Relaxed structures from a DFT study of P on Mo's site in free-standing monolayer 2H-MoTe2

They can include metastable forms and reference structures, such as a clean host or a free molecule. Learned potentials proposed many of the starting structures, and made any amorphous part.

A slab (Mo35PTe72, charge +2, net moment 3 μB), relaxed in rev-vdW-DF2:
108
Lattice="21.2289 0 0 -10.6145 18.3848 0 0 0 20" pbc="T T F"
Te 10.615 14.235 8.076
Te -7.058 14.252 8.118
Te 7.058 14.252 8.117
Te -8.637 17.306 8.08
Te -5.234 17.342 8.104
Te 5.235 17.342 8.103
Te 8.637 17.305 8.08
Te 7.075 2.048 8.178
Te 10.614 2.046 8.152
Te 14.154 2.048 8.178
Te 3.521 2.082 8.188
Te 17.708 2.083 8.187
Te -1.755 5.136 8.184
Te 1.755 5.136 8.184
Te 5.295 5.121 8.195
Te 8.843 5.107 8.174
Te 12.386 5.107 8.174
Te 15.934 5.121 8.196
Te -3.539 8.171 8.19
Te 0 8.157 8.23
Te 3.539 8.171 8.19
Te 7.075 8.162 8.167
Te 10.614 8.158 8.159
Te 14.154 8.162 8.167
Te -5.303 11.216 8.162
Te -1.765 11.226 8.175
Te 1.765 11.226 8.175
Te 5.303 11.216 8.162
Te 8.838 11.204 8.157
Te 12.391 11.204 8.157
Te -3.533 14.283 8.174
Te 0 14.288 8.159
Te 3.533 14.283 8.174
Te -1.753 17.361 8.16
Te 1.754 17.361 8.16
Te 0 1.87 8.733
P 10.615 17.237 9.828
Mo 8.844 15.227 9.923
Mo 12.384 15.228 9.923
Mo 3.689 0.009 9.953
Mo 10.614 0.012 9.974
Mo 17.54 0.009 9.953
Mo 5.306 3.068 9.997
Mo 8.858 3.055 9.979
Mo 12.371 3.055 9.979
Mo 15.923 3.067 9.997
Mo -3.518 6.14 10.018
Mo 0 6.089 10.049
Mo 3.518 6.14 10.018
Mo 7.076 6.134 9.992
Mo 10.614 6.13 9.982
Mo 14.153 6.134 9.992
Mo -1.786 9.204 10.007
Mo 1.786 9.204 10.007
Mo 5.322 9.191 9.991
Mo 8.849 9.175 9.978
Mo 12.38 9.175 9.978
Mo 15.906 9.191 9.991
Mo -3.544 12.241 9.981
Mo 3.544 12.241 9.981
Mo 7.075 12.249 9.969
Mo 10.614 12.244 9.954
Mo 14.154 12.248 9.969
Mo 0 12.259 9.988
Mo -5.335 15.331 9.958
Mo -1.759 15.32 9.974
Mo 1.759 15.32 9.974
Mo 5.335 15.331 9.958
Mo -3.535 18.362 9.972
Mo 3.535 18.362 9.972
Mo 1.884 3.223 10.083
Mo 19.345 3.223 10.083
Te -8.746 17.386 11.691
Te 8.746 17.385 11.691
Te 3.584 2.032 11.833
Te 7.094 2.034 11.786
Te 10.614 2.04 11.803
Te 14.135 2.034 11.786
Te 17.645 2.032 11.833
Te 0 2.223 11.82
Te 5.318 5.115 11.808
Te 8.851 5.101 11.794
Te 12.378 5.101 11.794
Te 15.91 5.115 11.808
Te -3.557 8.195 11.82
Te 0 8.196 11.812
Te 3.557 8.195 11.82
Te 7.088 8.171 11.807
Te 10.614 8.163 11.8
Te 14.14 8.171 11.807
Te -5.318 11.237 11.798
Te 5.318 11.237 11.798
Te 8.85 11.224 11.778
Te 12.379 11.224 11.778
Te -1.772 11.251 11.809
Te 1.772 11.251 11.809
Te -7.092 14.289 11.783
Te -3.548 14.298 11.767
Te 0 14.302 11.799
Te 3.548 14.298 11.767
Te 7.091 14.289 11.783
Te 10.614 14.271 11.784
Te -5.256 17.335 11.816
Te 5.256 17.335 11.816
Te -1.758 17.361 11.788
Te 1.758 17.361 11.788
Te -1.791 5.194 11.924
Te 1.792 5.194 11.924

A slab (Mo35PTe72, charge +1, net moment 2 μB), relaxed in rev-vdW-DF2:
108
Lattice="21.2289 0 0 -10.6145 18.3848 0 0 0 20" pbc="T T F"
Te -8.616 17.304 8.035
Te 8.616 17.303 8.035
Te -7.046 14.257 8.146
Te 7.046 14.257 8.146
Te 10.614 14.252 8.079
Te -5.216 17.345 8.137
Te 5.216 17.345 8.136
Te 10.614 2.048 8.197
Te 3.512 2.088 8.246
Te 7.077 2.052 8.209
Te 14.152 2.052 8.21
Te 17.717 2.088 8.247
Te -1.745 5.108 8.246
Te 1.745 5.108 8.246
Te 5.293 5.117 8.24
Te 8.841 5.111 8.21
Te 12.388 5.111 8.21
Te 15.935 5.117 8.24
Te -3.535 8.162 8.23
Te 3.535 8.162 8.229
Te 7.073 8.164 8.205
Te 10.614 8.161 8.195
Te 14.156 8.164 8.205
Te -5.297 11.215 8.192
Te -1.763 11.216 8.21
Te 1.763 11.216 8.21
Te 5.297 11.215 8.192
Te 8.836 11.211 8.179
Te 12.392 11.211 8.18
Te -3.52 14.277 8.192
Te 0 14.282 8.196
Te 3.52 14.277 8.192
Te -1.747 17.358 8.189
Te 1.747 17.358 8.189
Te 0 8.145 8.272
Te 0 1.797 8.776
P 10.614 17.352 9.756
Mo 8.853 15.265 9.914
Mo 12.375 15.265 9.914
Mo 10.614 0.002 10.008
Mo 5.317 3.062 10.038
Mo 8.852 3.063 10.015
Mo 12.377 3.063 10.015
Mo 15.911 3.063 10.038
Mo 7.08 6.137 10.029
Mo 10.614 6.132 10.017
Mo 14.149 6.137 10.029
Mo -1.785 9.2 10.045
Mo 1.785 9.199 10.045
Mo 5.316 9.193 10.024
Mo 8.85 9.187 10.007
Mo 12.379 9.186 10.007
Mo 15.912 9.193 10.024
Mo -7.073 12.248 9.99
Mo -3.539 12.244 10.01
Mo 3.539 12.244 10.01
Mo 7.073 12.248 9.991
Mo 0 12.251 10.021
Mo 10.614 12.265 9.966
Mo -5.307 15.326 9.977
Mo -1.761 15.318 10.004
Mo 1.761 15.318 10.004
Mo 5.307 15.326 9.977
Mo -6.934 18.371 9.971
Mo -3.513 18.369 10.003
Mo 3.514 18.369 10.003
Mo 6.933 18.371 9.971
Mo -1.84 3.19 10.148
Mo 1.84 3.19 10.148
Mo -3.518 6.139 10.06
Mo 0 6.092 10.098
Mo 3.518 6.14 10.06
Te -8.778 17.418 11.689
Te 8.777 17.417 11.69
Te 7.099 2.029 11.826
Te 10.614 2.039 11.828
Te 14.129 2.029 11.826
Te 5.321 5.111 11.844
Te 8.852 5.105 11.831
Te 12.377 5.105 11.831
Te 15.908 5.111 11.844
Te 7.09 8.18 11.836
Te 10.614 8.174 11.827
Te 14.139 8.18 11.836
Te -5.319 11.246 11.824
Te -1.774 11.25 11.841
Te 1.774 11.25 11.841
Te 5.319 11.246 11.824
Te 8.856 11.245 11.797
Te 12.373 11.245 11.797
Te -7.102 14.315 11.777
Te -3.545 14.297 11.802
Te 0 14.299 11.823
Te 3.545 14.297 11.802
Te 7.102 14.315 11.777
Te 10.614 14.31 11.776
Te -5.251 17.333 11.826
Te 5.251 17.333 11.827
Te -1.755 17.356 11.822
Te 1.755 17.356 11.822
Te 3.586 2.013 11.859
Te 17.643 2.012 11.859
Te -3.557 8.195 11.857
Te 0 8.197 11.855
Te 3.557 8.195 11.858
Te 0 2.216 11.953
Te -1.794 5.188 11.965
Te 1.794 5.188 11.965

A slab (Mo35PTe72, net moment 1 μB), relaxed in rev-vdW-DF2:
108
Lattice="21.2289 0 0 -10.6145 18.3848 0 0 0 20" pbc="T T F"
Te 0.064 2.266 8.036
Te 8.675 17.194 8.038
Te 17.669 2.055 8.113
Te -1.786 5.162 8.134
Te 5.245 17.349 8.134
Te 3.569 2.002 8.214
Te 7.08 2.025 8.237
Te 10.607 2.04 8.205
Te 14.134 2.042 8.177
Te 5.315 5.105 8.209
Te 8.849 5.102 8.203
Te 12.381 5.109 8.196
Te 15.914 5.123 8.177
Te 1.802 5.189 8.156
Te -3.546 8.191 8.195
Te -0.005 8.199 8.191
Te 3.544 8.197 8.181
Te 7.08 8.171 8.201
Te 10.621 8.173 8.204
Te 14.152 8.179 8.204
Te -5.309 11.246 8.222
Te 1.754 11.243 8.198
Te 5.289 11.219 8.184
Te 8.853 11.234 8.211
Te 12.399 11.243 8.237
Te -1.781 11.251 8.208
Te 7.017 14.23 8.154
Te -0.021 14.301 8.208
Te 3.509 14.29 8.191
Te 10.666 14.301 8.227
Te -1.78 17.359 8.221
Te 1.745 17.36 8.194
Te -7.079 14.326 8.261
Te -3.559 14.311 8.262
Te -5.326 17.353 8.261
Te -9.099 17.517 8.779
P 20.292 0.535 9.789
Mo -1.782 3.124 9.922
Mo 7.009 18.367 9.923
Mo 10.614 0.001 10.021
Mo 5.304 3.068 10.027
Mo 8.856 3.069 10.023
Mo 12.385 3.064 10.003
Mo 15.923 3.063 9.966
Mo 1.845 3.16 9.963
Mo -3.535 6.132 9.988
Mo -0.01 6.133 9.977
Mo 7.085 6.131 10.01
Mo 10.618 6.127 10.012
Mo 14.154 6.128 10.003
Mo 3.546 6.177 10.001
Mo -1.774 9.202 10.008
Mo 1.776 9.199 10.003
Mo 5.3 9.197 10.007
Mo 8.847 9.187 10.011
Mo 12.387 9.183 10.024
Mo 15.921 9.191 10.02
Mo -3.538 12.243 10.041
Mo 3.534 12.248 10.004
Mo 7.039 12.231 10.003
Mo -0.007 12.26 10.019
Mo 10.612 12.259 10.032
Mo 8.789 15.206 9.968
Mo -1.758 15.328 10.042
Mo 1.756 15.321 10.009
Mo 5.295 15.326 9.978
Mo 3.532 18.38 9.988
Mo 3.636 0.034 10.13
Mo -7.051 12.256 10.054
Mo 12.416 15.229 10.142
Mo -5.324 15.329 10.089
Mo -3.522 18.363 10.054
Te 0.082 2.076 11.7
Te 8.839 17.275 11.703
Te 10.627 2.047 11.827
Te 14.169 2.042 11.795
Te 17.71 2.032 11.752
Te 7.086 2.055 11.834
Te -1.765 5.091 11.793
Te 5.309 5.131 11.816
Te 8.85 5.113 11.827
Te 12.39 5.104 11.816
Te 15.931 5.092 11.794
Te 1.773 5.16 11.802
Te -3.533 8.158 11.816
Te -0.002 8.168 11.801
Te 3.539 8.19 11.827
Te 7.074 8.173 11.818
Te 10.612 8.165 11.827
Te 14.156 8.158 11.828
Te -1.76 11.226 11.838
Te 1.768 11.235 11.819
Te 5.291 11.225 11.826
Te 8.826 11.224 11.819
Te 12.38 11.222 11.837
Te 0.011 14.295 11.838
Te 3.536 14.302 11.802
Te 7.026 14.269 11.809
Te 1.78 17.365 11.817
Te 5.316 17.368 11.794
Te 3.541 2.105 11.86
Te -5.294 11.211 11.855
Te -7.033 14.246 11.935
Te -3.519 14.288 11.854
Te 10.563 14.272 11.862
Te -5.246 17.357 11.93
Te -1.742 17.364 11.857
Te -8.712 17.291 11.964

A slab (Mo35PTe72, charge -1), relaxed in rev-vdW-DF2:
108
Lattice="21.2289 0 0 -10.6145 18.3848 0 0 0 20" pbc="T T F"
Te 0.071 2.27 7.986
Te 8.684 17.189 7.987
Te 14.137 2.038 8.129
Te 17.676 2.05 8.064
Te 12.381 5.108 8.147
Te 15.918 5.122 8.129
Te -1.781 5.164 8.085
Te 1.8 5.205 8.09
Te -3.544 8.192 8.143
Te -0.006 8.204 8.138
Te 3.542 8.201 8.13
Te 7.076 8.171 8.149
Te 1.754 11.244 8.145
Te 5.283 11.217 8.13
Te 7.008 14.224 8.092
Te 3.507 14.288 8.139
Te 5.251 17.345 8.085
Te 1.748 17.358 8.143
Te 3.55 1.986 8.177
Te 7.074 2.023 8.18
Te 10.605 2.037 8.156
Te 5.306 5.103 8.157
Te 8.844 5.101 8.153
Te 10.619 8.174 8.153
Te 14.152 8.181 8.156
Te -5.303 11.245 8.167
Te 8.847 11.238 8.158
Te 12.399 11.247 8.181
Te -1.778 11.252 8.157
Te -7.068 14.32 8.21
Te -3.551 14.307 8.204
Te -0.019 14.299 8.157
Te 10.669 14.316 8.176
Te -5.319 17.345 8.208
Te -1.776 17.354 8.168
Te -9.108 17.515 8.753
P 20.314 0.528 9.739
Mo -1.776 3.127 9.869
Mo 15.928 3.061 9.915
Mo 1.826 3.195 9.905
Mo -3.532 6.136 9.937
Mo -0.004 6.142 9.923
Mo 3.538 6.182 9.947
Mo 7.029 12.23 9.948
Mo 8.765 15.204 9.906
Mo 5.294 15.318 9.924
Mo 3.534 18.375 9.938
Mo 7.016 18.359 9.87
Mo 5.3 3.068 9.97
Mo 8.85 3.065 9.97
Mo 12.385 3.062 9.952
Mo 7.078 6.132 9.957
Mo 10.615 6.128 9.959
Mo 14.156 6.127 9.952
Mo -5.302 9.193 9.967
Mo -1.773 9.204 9.957
Mo 1.774 9.204 9.951
Mo 5.297 9.199 9.954
Mo 8.843 9.188 9.957
Mo 12.384 9.187 9.97
Mo -7.044 12.25 9.995
Mo -3.533 12.244 9.988
Mo 3.531 12.246 9.952
Mo -0.004 12.259 9.968
Mo 10.608 12.262 9.97
Mo -5.305 15.32 10.038
Mo -1.755 15.321 9.988
Mo 1.757 15.319 9.957
Mo -3.518 18.361 9.995
Mo 0.003 18.381 9.968
Mo 3.64 0.004 10.077
Mo 12.425 15.229 10.078
Te 0.096 2.065 11.634
Te 8.874 17.27 11.634
Te 14.173 2.039 11.741
Te 17.72 2.026 11.696
Te -1.758 5.091 11.737
Te 15.936 5.091 11.741
Te -0.002 8.172 11.749
Te 3.536 14.3 11.749
Te 5.326 17.362 11.739
Te 7.074 2.048 11.779
Te 10.623 2.045 11.771
Te 3.524 2.088 11.787
Te 5.301 5.124 11.759
Te 8.844 5.111 11.77
Te 12.389 5.104 11.762
Te 1.771 5.169 11.757
Te -3.531 8.16 11.765
Te 3.537 8.192 11.773
Te 7.071 8.174 11.763
Te 10.61 8.169 11.771
Te 14.155 8.162 11.771
Te -5.293 11.215 11.8
Te -1.759 11.226 11.785
Te 1.768 11.236 11.769
Te 5.289 11.225 11.774
Te 8.827 11.231 11.759
Te 12.378 11.234 11.778
Te -3.513 14.284 11.807
Te 0.013 14.294 11.786
Te 7.024 14.267 11.757
Te 10.568 14.286 11.791
Te -1.745 17.361 11.8
Te 1.782 17.363 11.765
Te -7.038 14.26 11.872
Te -5.254 17.35 11.874
Te -8.677 17.266 12.014

A slab (Mo35PTe72, charge -2, net moment 1 μB), relaxed in rev-vdW-DF2:
108
Lattice="21.2289 0 0 -10.6145 18.3848 0 0 0 20" pbc="T T F"
Te 0.066 2.263 8.011
Te 8.688 17.197 8.012
Te 17.691 2.042 8.101
Te -1.777 5.17 8.116
Te 1.793 5.196 8.113
Te 7.011 14.234 8.113
Te 5.248 17.339 8.117
Te 3.543 1.994 8.204
Te 7.069 2.026 8.197
Te 10.607 2.037 8.179
Te 14.145 2.032 8.159
Te 5.301 5.104 8.182
Te 8.842 5.102 8.18
Te 12.382 5.108 8.17
Te 15.927 5.119 8.159
Te -3.541 8.2 8.157
Te -0.004 8.206 8.161
Te 3.539 8.197 8.159
Te 7.074 8.173 8.175
Te 10.616 8.177 8.181
Te 14.154 8.181 8.179
Te -5.301 11.246 8.182
Te 1.755 11.243 8.164
Te 5.285 11.221 8.159
Te 8.844 11.242 8.182
Te 12.394 11.25 8.197
Te -1.775 11.251 8.174
Te -7.063 14.313 8.21
Te -3.546 14.304 8.21
Te -0.017 14.296 8.174
Te 3.506 14.285 8.161
Te 10.659 14.32 8.204
Te -5.312 17.346 8.21
Te -1.775 17.353 8.182
Te 1.743 17.351 8.157
Te -9.002 17.454 8.566
P 20.337 0.515 9.786
Mo -1.764 3.137 9.902
Mo 15.934 3.057 9.943
Mo 1.822 3.202 9.937
Mo 8.752 15.206 9.937
Mo 7.015 18.343 9.903
Mo 5.301 3.068 9.992
Mo 8.847 3.062 9.99
Mo 12.387 3.063 9.974
Mo 7.074 6.134 9.983
Mo 10.616 6.127 9.983
Mo 14.155 6.126 9.974
Mo -3.527 6.161 9.96
Mo 0.001 6.151 9.95
Mo 3.529 6.177 9.974
Mo -5.297 9.196 9.985
Mo -1.776 9.208 9.976
Mo 1.772 9.211 9.975
Mo 5.296 9.198 9.98
Mo 8.839 9.192 9.983
Mo 12.386 9.192 9.99
Mo -3.529 12.247 10.001
Mo 3.523 12.245 9.975
Mo 7.03 12.24 9.974
Mo -7.041 12.25 10.005
Mo -0.002 12.257 9.986
Mo 10.608 12.259 9.993
Mo -5.299 15.316 10.039
Mo -1.757 15.318 10.001
Mo 1.752 15.319 9.976
Mo 5.288 15.308 9.95
Mo -3.515 18.358 10.005
Mo 0.002 18.373 9.985
Mo 3.515 18.359 9.96
Mo -8.789 15.246 10.071
Mo -6.983 18.373 10.071
Te 17.73 2.02 11.72
Te 0.077 2.088 11.696
Te 8.845 17.275 11.696
Te 7.071 2.041 11.797
Te 10.623 2.04 11.787
Te 14.174 2.031 11.758
Te 3.515 2.071 11.794
Te -1.759 5.107 11.76
Te 5.295 5.121 11.784
Te 8.842 5.109 11.79
Te 12.391 5.102 11.785
Te 15.943 5.094 11.758
Te 1.766 5.166 11.792
Te -3.53 8.172 11.791
Te -0.003 8.18 11.773
Te 3.533 8.191 11.794
Te 7.07 8.175 11.788
Te 10.612 8.173 11.79
Te 14.159 8.165 11.787
Te -5.293 11.222 11.813
Te -1.76 11.231 11.801
Te 1.765 11.238 11.794
Te 5.287 11.23 11.794
Te 8.827 11.239 11.784
Te 12.382 11.241 11.796
Te -3.516 14.287 11.817
Te 0.008 14.293 11.801
Te 3.529 14.297 11.773
Te 7.023 14.272 11.792
Te 10.578 14.305 11.794
Te -1.751 17.357 11.814
Te 1.771 17.356 11.791
Te 5.312 17.355 11.76
Te -7.039 14.267 11.872
Te -5.261 17.347 11.872
Te -8.693 17.276 11.989
